Relaxed crystal structures

ZnAsSe3 (R-3), relaxed in r2SCAN+rVV10:
{"group": "R-3", "cell": {"a": 6.394, "c": 20.105}, "sites": [["Zn", "6c", 0, 0, 0.1671], ["As", "6c", 0, 0, 0.4397], ["Se", "18f", 0.0007, 0.3544, 0.5845]]}

ZrSnO3 (R-3), relaxed in vdW-DF-cx:
{"group": "R-3", "cell": {"a": 5.443, "c": 20.109}, "sites": [["Zr", "6c", 0, 0, 0.1671], ["Sn", "6c", 0, 0, 0.391], ["O", "18f", 0.001, 0.3454, 0.555]]}

InNbO3 (R-3), relaxed in vdW-DF-cx:
{"group": "R-3", "cell": {"a": 5.283, "c": 20.983}, "sites": [["Nb", "6c", 0, 0, 0.1757], ["In", "6c", 0, 0, 0.3793], ["O", "18f", 0.0052, 0.3758, 0.5523]]}

HfSnS3 (R-3), relaxed in r2SCAN+rVV10:
{"group": "R-3", "cell": {"a": 6.543, "c": 19.564}, "sites": [["Hf", "6c", 0, 0, 0.1596], ["Sn", "6c", 0, 0, 0.3632], ["S", "18f", -0.0099, 0.3648, 0.5748]]}
